Relaxed crystal structures

Mg3WP4 (P-6m2), relaxed in r2SCAN+rVV10:
{"group": "P-6m2", "cell": {"a": 3.413, "c": 13.607}, "sites": [["Mg", "1a", 0, 0, 0], ["Mg", "2h", "1/3", "2/3", 0.2606], ["W", "1d", "1/3", "2/3", 0.5], ["P", "2g", 0, 0, 0.3912], ["P", "2i", "2/3", "1/3", 0.1323]]}

Mg3WP4 (Pmn21), relaxed in r2SCAN+rVV10:
{"group": "Pmn2_1", "cell": {"a": 8.127, "b": 7.057, "c": 6.574}, "sites": [["Mg", "4b", 0.2464, 0.3271, 0.995], ["Mg", "2a", 0.5, 0.8483, 0.9876], ["W", "2a", 0, 0.8254, -0.0086], ["P", "4b", 0.2347, 0.6735, 0.8836], ["P", "2a", 0, 0.132, 0.8794], ["P", "2a", 0.5, 0.1792, 0.8374]]}

Mg3WP4 (Pca21), relaxed in r2SCAN+rVV10:
{"group": "Pca2_1", "cell": {"a": 6.937, "b": 13.714, "c": 5.813}, "sites": [["W", "4a", 0.8707, 0.0024, 0.3333], ["P", "4a", 0.8888, 0.1073, -0.0007], ["P", "4a", 0.3719, 0.11, -0.0033], ["Mg", "4a", 0.852, 0.2267, 0.6754], ["Mg", "4a", 0.3772, 0.2554, 0.6231], ["P", "4a", 0.9017, 0.3622, 0.3898], ["P", "4a", 0.0974, 0.3733, 0.705], ["Mg", "4a", 0.8532, 0.4959, 0.8627]]}

Mg3WP4 (P-1), relaxed in r2SCAN+rVV10:
{"group": "P-1", "cell": {"a": 4.544, "b": 6.858, "c": 46.32, "alpha": 87.38, "beta": 89.7, "gamma": 90.28}, "sites": [["W", "2i", 0.6223, 0.0113, 0.8741], ["W", "2i", 0.3755, 0.1073, 0.9356], ["W", "2i", 0.1204, 0.2023, 0.9973], ["W", "2i", 0.867, 0.2969, 0.0588], ["W", "2i", 0.6141, 0.3882, 0.1197], ["P", "2i", 0.3589, 0.3001, 0.8495], ["P", "2i", 0.1027, 0.3929, 0.9141], ["P", "2i", 0.8504, 0.4893, 0.9762], ["P", "2i", 0.5967, 0.5847, 0.038], ["P", "2i", 0.3438, 0.6798, 0.1001], ["P", "2i", 0.0854, 0.78, 0.1623], ["P", "2i", 0.3816, 0.8316, 0.8331], ["P", "2i", 0.1291, 0.9392, 0.8952], ["P", "2i", 0.8781, 0.0336, 0.957], ["P", "2i", 0.6238, 0.1279, 0.0187], ["P", "2i", 0.3714, 0.2218, 0.0799], ["P", "2i", 0.1175, 0.3029, 0.1386], ["Mg", "2i", 0.299, 0.4763, 0.1815], ["Mg", "2i", 0.1191, 0.0817, 0.1883], ["Mg", "2i", 0.6691, 0.2606, 0.2198], ["Mg", "2i", -0.1572, 0.6979, 0.2123], ["P", "2i", 0.5566, 0.5176, 0.2546], ["P", "2i", -0.0276, 1.006, 0.2486], ["Mg", "2i", 0.4639, 0.8635, 0.266], ["Mg", "2i", 0.0663, 0.3635, 0.2663], ["Mg", "2i", 0.5579, 0.4885, 0.3101], ["Mg", "2i", -0.0411, 0.9872, 0.3079], ["P", "2i", 0.4624, 0.8404, 0.3228], ["P", "2i", 0.0485, 0.3321, 0.3236], ["Mg", "2i", 0.3761, 0.111, 0.3589], ["Mg", "2i", 0.1299, 0.6107, 0.3591], ["P", "2i", 0.4771, 0.3898, 0.3938], ["P", "2i", 0.03, 0.8879, 0.394], ["Mg", "2i", 0.5324, 0.7393, 0.4096], ["Mg", "2i", -0.029, 0.2388, 0.4093], ["Mg", "2i", 0.4759, 0.3618, 0.4508], ["Mg", "2i", 0.0248, 0.8616, 0.4509], ["P", "2i", 0.5209, 0.708, 0.4665], ["P", "2i", -0.024, 0.2083, 0.4663], ["Mg", "1f", 0.5, 0, 0.5], ["Mg", "1g", 0, 0.5, 0.5]]}

Mg3WP4 (P-3), relaxed in r2SCAN+rVV10:
{"group": "P-3", "cell": {"a": 6.742, "c": 31.295}, "sites": [["P", "2c", 0, 0, 0.0345], ["P", "6g", 0.4992, -0.001, 0.0345], ["W", "2d", "1/3", "2/3", 0.0803], ["W", "6g", 0.833, 0.6651, 0.0801], ["P", "2c", 0, 0, 0.1273], ["P", "6g", 0.5021, 0.0062, 0.1283], ["Mg", "6g", 0.1757, 0.3454, 0.1811], ["P", "2c", 0, 0, 0.2351], ["P", "2c", 0, 0, 0.3106], ["P", "2d", "1/3", "2/3", 0.238], ["P", "2d", "1/3", "2/3", 0.3357], ["Mg", "6g", 1.0138, 0.3642, 0.2829], ["P", "2d", "2/3", "1/3", 0.3275], ["Mg", "6g", 0.3015, 0.293, 0.3639], ["P", "2c", 0, 0, 0.4224], ["P", "2d", "1/3", "2/3", 0.4075], ["Mg", "6g", 0.6337, 0.6726, 0.4571], ["P", "2d", "2/3", "1/3", 0.4842]]}

Mg3WP4 (P1), relaxed in r2SCAN+rVV10:
{"group": "P1", "cell": {"a": 6.918, "b": 7.008, "c": 28.133, "alpha": 88.45, "beta": 94.39, "gamma": 119.6}, "sites": [["W", "1a", 0.167, 0.833, 0.142], ["W", "1a", 0.6668, 0.8366, 0.142], ["W", "1a", 0.1535, 0.3131, 0.1385], ["W", "1a", 0.6611, 0.322, 0.1392], ["W", "1a", 0.3114, 0.3021, 0.8658], ["W", "1a", 0.8173, 0.3027, 0.867], ["W", "1a", 0.3242, 0.8204, 0.8715], ["W", "1a", 0.8252, 0.8177, 0.8727], ["P", "1a", 0.1667, 0.4746, 0.9149], ["P", "1a", 0.6613, 0.4692, 0.9148], ["P", "1a", 0.1797, 0.9959, 0.9235], ["P", "1a", 0.6779, 0.9938, 0.924], ["P", "1a", 0.1415, 0.3776, 0.9894], ["P", "1a", 0.6393, 0.3769, 0.9896], ["P", "1a", -0.0018, 0.5752, 0.0174], ["P", "1a", 0.4987, 0.576, 0.0178], ["P", "1a", -0.0139, 0.4998, 0.0934], ["P", "1a", 0.4828, 0.5009, 0.094], ["P", "1a", -0.0288, -0.0237, 0.0873], ["P", "1a", 0.474, -0.0169, 0.0874], ["P", "1a", 0.0134, -0.0071, 0.1946], ["P", "1a", 0.5191, 0.0118, 0.194], ["P", "1a", 0.0118, 0.4916, 0.1921], ["P", "1a", 0.5096, 0.4929, 0.1893], ["P", "1a", 0.1427, 0.493, 0.8167], ["P", "1a", 0.6405, 0.4805, 0.8179], ["P", "1a", 0.1284, 0.9632, 0.8166], ["P", "1a", 0.6326, 0.9656, 0.8187], ["P", "1a", 1.0462, 1.0853, 0.3238], ["P", "1a", 0.7034, 0.4195, 0.3104], ["P", "1a", 0.3444, 0.7658, 0.3257], ["P", "1a", 0.4373, 1.1216, 0.4498], ["P", "1a", 1.0725, 0.4021, 0.4469], ["P", "1a", 0.7145, 0.7585, 0.4431], ["P", "1a", 1.0851, 1.1071, 0.5631], ["P", "1a", 0.7172, 0.3831, 0.5597], ["P", "1a", 0.4406, 0.7503, 0.5676], ["P", "1a", 0.4517, 1.0891, 0.7012], ["P", "1a", 1.1088, 0.4179, 0.6878], ["P", "1a", 0.8152, 0.7411, 0.6808], ["Mg", "1a", 0.9252, 0.9438, 0.9944], ["Mg", "1a", 0.4261, 0.945, 0.9947], ["Mg", "1a", 0.3872, 0.6768, 0.2442], ["Mg", "1a", 0.3607, 0.2056, 0.2542], ["Mg", "1a", 0.837, 0.2015, 0.2594], ["Mg", "1a", 0.9952, 0.7493, 0.2719], ["Mg", "1a", 0.4297, 1.1361, 0.3597], ["Mg", "1a", 1.0244, 0.4106, 0.357], ["Mg", "1a", 0.6886, 0.7336, 0.3517], ["Mg", "1a", 1.0676, 1.0675, 0.4217], ["Mg", "1a", 0.7972, 0.4815, 0.4719], ["Mg", "1a", 0.3665, 0.76, 0.4231], ["Mg", "1a", 0.7717, 1.0614, 0.5019], ["Mg", "1a", 0.3856, 0.4497, 0.5079], ["Mg", "1a", 0.3557, 1.0236, 0.5368], ["Mg", "1a", 1.0873, 0.4403, 0.5876], ["Mg", "1a", 0.7896, 0.7468, 0.5857], ["Mg", "1a", 1.1354, 1.0989, 0.6526], ["Mg", "1a", 0.7246, 0.3674, 0.6501], ["Mg", "1a", 0.4684, 0.7734, 0.6584], ["Mg", "1a", 0.7624, 0.8, 0.7618], ["Mg", "1a", 0.1659, 0.7517, 0.7385], ["Mg", "1a", 0.7915, 0.2868, 0.7571], ["Mg", "1a", 0.3033, 0.2934, 0.754]]}

Mg3WP4 (P-1), relaxed in r2SCAN+rVV10:
{"group": "P-1", "cell": {"a": 6.935, "b": 6.894, "c": 28.971, "alpha": 84.68, "beta": 94.41, "gamma": 121.32}, "sites": [["P", "2i", 1.0067, -0.0124, 0.0376], ["P", "2i", 0.5037, -0.0108, 0.0374], ["P", "2i", 1.0064, 0.4905, 0.0373], ["P", "2i", 0.5071, 0.489, 0.0379], ["W", "2i", 0.3466, 0.6401, 0.0863], ["W", "2i", 0.8507, 0.6393, 0.0869], ["W", "2i", 0.3467, 0.1379, 0.0869], ["W", "2i", 0.8474, 0.1401, 0.0848], ["P", "2i", 1.0129, -0.0342, 0.1382], ["P", "2i", 0.5325, -0.0398, 0.1364], ["P", "2i", 1.023, 0.4454, 0.1374], ["P", "2i", 0.52, 0.4635, 0.1367], ["Mg", "2i", 0.3646, 0.0927, 0.192], ["Mg", "2i", 0.1263, 0.3514, 0.2208], ["Mg", "2i", -0.124, 0.6052, 0.1916], ["Mg", "2i", 0.6134, 0.833, 0.2161], ["P", "2i", 0.215, 0.7415, 0.2506], ["P", "2i", 0.8614, 0.0676, 0.2847], ["P", "2i", 0.5297, 0.4225, 0.2478], ["Mg", "2i", 0.4908, 0.7356, 0.3151], ["Mg", "2i", 0.177, 0.9967, 0.3025], ["Mg", "2i", 0.8827, 0.4314, 0.3001], ["P", "2i", 0.5118, 0.3741, 0.3304], ["P", "2i", 0.1718, 0.6872, 0.367], ["Mg", "2i", 0.1539, 0.3006, 0.3923], ["Mg", "2i", 0.5173, 0.0607, 0.3971], ["Mg", "2i", 0.7801, 0.6107, 0.4005], ["P", "2i", 0.0999, 0.5918, 0.4438], ["P", "2i", 0.8146, -0.0339, 0.4289], ["P", "2i", 0.4532, 0.2935, 0.4476], ["Mg", "2i", 0.8582, 0.0823, 0.5163], ["Mg", "2i", 0.5298, 0.3455, 0.5325]]}

Mg3WP4 (P-1), relaxed in r2SCAN+rVV10:
{"group": "P-1", "cell": {"a": 6.903, "b": 6.878, "c": 29.422, "alpha": 85.11, "beta": 91.3, "gamma": 121.59}, "sites": [["P", "2i", 0.9951, -0.0158, 0.037], ["P", "2i", 0.4951, -0.014, 0.0366], ["P", "2i", 0.9935, 0.4846, 0.0366], ["P", "2i", 0.4951, 0.4842, 0.0374], ["W", "2i", 0.3208, 0.6309, 0.0846], ["W", "2i", 0.8253, 0.6284, 0.0858], ["W", "2i", 0.3228, 0.1263, 0.0857], ["W", "2i", 0.8223, 0.1302, 0.0842], ["P", "2i", 0.9756, -0.0511, 0.1352], ["P", "2i", 0.4918, -0.0609, 0.1355], ["P", "2i", 0.9851, 0.4317, 0.1358], ["P", "2i", 0.4778, 0.4475, 0.1331], ["Mg", "2i", 0.2862, 0.0333, 0.1904], ["Mg", "2i", 0.0617, 0.337, 0.2203], ["Mg", "2i", -0.1418, 0.6068, 0.1904], ["Mg", "2i", 0.5415, 0.8172, 0.2191], ["P", "2i", 0.1445, 0.7113, 0.255], ["P", "2i", 0.7954, 0.0431, 0.2794], ["P", "2i", 0.4599, 0.4208, 0.2106], ["Mg", "2i", 0.4607, 0.7382, 0.3294], ["Mg", "2i", 0.1025, 0.9707, 0.3052], ["Mg", "2i", 0.7838, 0.3811, 0.3048], ["P", "2i", 0.4217, 0.3339, 0.3368], ["P", "2i", 0.0666, 0.6337, 0.369], ["Mg", "2i", 0.0869, 0.2679, 0.3881], ["Mg", "2i", 0.3708, 0.0142, 0.4023], ["Mg", "2i", 0.672, 0.5483, 0.405], ["P", "2i", 0.0148, 0.57, 0.4476], ["P", "2i", 0.6837, -0.0738, 0.4082], ["P", "2i", 0.3113, 0.2301, 0.4617], ["Mg", "2i", 0.8964, 0.1458, 0.4839], ["Mg", "2i", 0.5936, 0.3589, 0.5262]]}

Mg3WP4 (P-1), relaxed in r2SCAN+rVV10:
{"group": "P-1", "cell": {"a": 6.453, "b": 6.058, "c": 32.741, "alpha": 89.58, "beta": 89.99, "gamma": 89.87}, "sites": [["P", "2i", 0.1163, 0.7513, 0.0332], ["P", "2i", 0.6177, 0.7522, 0.0327], ["P", "2i", 0.3831, 0.2515, 0.0332], ["P", "2i", 0.8823, 0.2518, 0.0327], ["W", "2i", 0.133, 0.077, 0.0768], ["W", "2i", 0.6343, 0.0771, 0.0768], ["W", "2i", 0.3672, 0.5774, 0.0768], ["W", "2i", 0.8655, 0.5766, 0.0768], ["P", "2i", 0.1161, 0.7486, 0.1212], ["P", "2i", 0.6082, 0.7472, 0.1217], ["P", "2i", 0.3835, 0.2498, 0.1212], ["P", "2i", 0.8915, 0.2459, 0.1217], ["P", "2i", 0.0516, 0.758, 0.1876], ["P", "2i", 0.4488, 0.2634, 0.1875], ["Mg", "2i", 0.7372, -0.0003, 0.1758], ["Mg", "2i", 0.7629, 0.4997, 0.1753], ["Mg", "2i", 0.2485, 0.0103, 0.2308], ["Mg", "2i", 0.2517, 0.51, 0.2332], ["P", "2i", 0.4796, 0.7599, 0.2797], ["P", "2i", 1.0212, 0.2579, 0.2798], ["Mg", "2i", 0.2504, 0.0071, 0.3228], ["Mg", "2i", 0.2504, 0.5068, 0.3299], ["Mg", "2i", 0.7505, 0.0072, 0.3208], ["Mg", "2i", 0.7502, 0.5075, 0.3131], ["P", "2i", 0.9888, 0.7584, 0.3642], ["P", "2i", 0.5118, 0.2524, 0.3642], ["Mg", "2i", 0.2501, 0.0035, 0.413], ["Mg", "2i", 0.7502, 0.5036, 0.4102], ["P", "2i", 0.4981, 0.7504, 0.4572], ["P", "2i", 0.002, 0.253, 0.4572], ["Mg", "2i", 0.25, -0.0003, 0.5083], ["Mg", "2i", 0.25, 0.5003, 0.4934]]}

Mg3WP4 (P-1), relaxed in r2SCAN+rVV10:
{"group": "P-1", "cell": {"a": 6.818, "b": 6.828, "c": 30.717, "alpha": 92.11, "beta": 94.55, "gamma": 120.56}, "sites": [["P", "2i", 0.0211, 0.0156, 0.0355], ["P", "2i", 0.5204, 0.0182, 0.0352], ["P", "2i", 0.0196, 0.5163, 0.0351], ["P", "2i", 0.5218, 0.5172, 0.0359], ["W", "2i", 0.3799, 0.7065, 0.0815], ["W", "2i", 0.8858, 0.7043, 0.0827], ["W", "2i", 0.3826, 0.2035, 0.0826], ["W", "2i", 0.8812, 0.2053, 0.0808], ["P", "2i", 0.069, 0.068, 0.1304], ["P", "2i", 0.5879, 0.0598, 0.1302], ["P", "2i", 0.0812, 0.5483, 0.1311], ["P", "2i", 0.5718, 0.5661, 0.1285], ["Mg", "2i", 0.4204, 0.2054, 0.1833], ["Mg", "2i", 0.2158, 0.5289, 0.2144], ["Mg", "2i", 0.9954, 0.7748, 0.1832], ["Mg", "2i", 0.711, 1.0228, 0.2096], ["P", "2i", 0.3261, 0.9405, 0.2441], ["P", "2i", 0.9924, 0.2871, 0.273], ["P", "2i", 0.6112, 0.6106, 0.2028], ["Mg", "2i", 0.6427, 0.9703, 0.3069], ["Mg", "2i", 0.3245, 0.2393, 0.3021], ["Mg", "2i", 1.0392, 0.6754, 0.2978], ["P", "2i", 0.6794, 0.6323, 0.3302], ["P", "2i", 0.3741, 0.9919, 0.3616], ["Mg", "2i", 0.423, 0.6792, 0.3898], ["Mg", "2i", 0.7462, 0.3713, 0.3814], ["Mg", "2i", 0.9996, 0.9025, 0.3907], ["P", "2i", 1.0734, 0.2986, 0.4027], ["P", "2i", 0.8593, 0.6274, 0.4537], ["P", "2i", 0.6484, 0.7915, 0.4689], ["Mg", "2i", 0.5948, 0.6526, 0.5445], ["Mg", "2i", 0.1123, -0.2364, 0.5266]]}

Mg3WP4 (C2/c), relaxed in r2SCAN+rVV10:
{"group": "C2/c", "cell": {"a": 6.553, "b": 14.473, "c": 5.902, "beta": 90.24}, "sites": [["W", "4e", 0, 0.0428, 0.25], ["P", "8f", 0.2331, 0.0616, 0.92], ["P", "8f", 0.241, 0.1915, 0.3615], ["Mg", "4e", 0, 0.3233, 0.25], ["Mg", "4e", 0, 0.5633, 0.25], ["Mg", "4e", 0, 0.8141, 0.25]]}

Mg3WP4 (Pca21), relaxed in r2SCAN+rVV10:
{"group": "Pca2_1", "cell": {"a": 6.657, "b": 29.787, "c": 6.118}, "sites": [["Mg", "4a", 0.1101, 0.1954, 0], ["Mg", "4a", 0.221, 0.7825, 0.1798], ["Mg", "4a", 0.2495, 0.4069, 0.1794], ["Mg", "4a", 0.2491, 0.6718, 0.1809], ["Mg", "4a", 0.2489, 0.3001, 0.6827], ["Mg", "4a", 0.25, 0.513, 0.1791], ["W", "4a", 0.1242, 0.0851, 0.0553], ["W", "4a", 0.1412, 0.9171, 0.0738], ["P", "4a", 0.0403, 0.4587, 0.9291], ["P", "4a", 0.0417, 0.3552, 0.4299], ["P", "4a", 0.0446, 0.2031, 0.3973], ["P", "4a", 0.0486, 0.7248, 0.432], ["P", "4a", 0.1025, 0.1298, 0.3943], ["P", "4a", 0.1159, 0.0387, 0.391], ["P", "4a", 0.1189, 0.9654, 0.3958], ["P", "4a", 0.1294, 0.8656, 0.3908]]}
